Relaxed crystal structures

HgIn2Se4 (Fd-3m), relaxed in r2SCANh:
{"group": "Fd-3m", "origin": 2, "cell": {"a": 11.431}, "sites": [["Hg", "8a", 0.125, 0.125, 0.125], ["In", "16d", 0.5, 0.5, 0.5], ["Se", "32e", 0.2597, 0.2597, 0.2597]]}
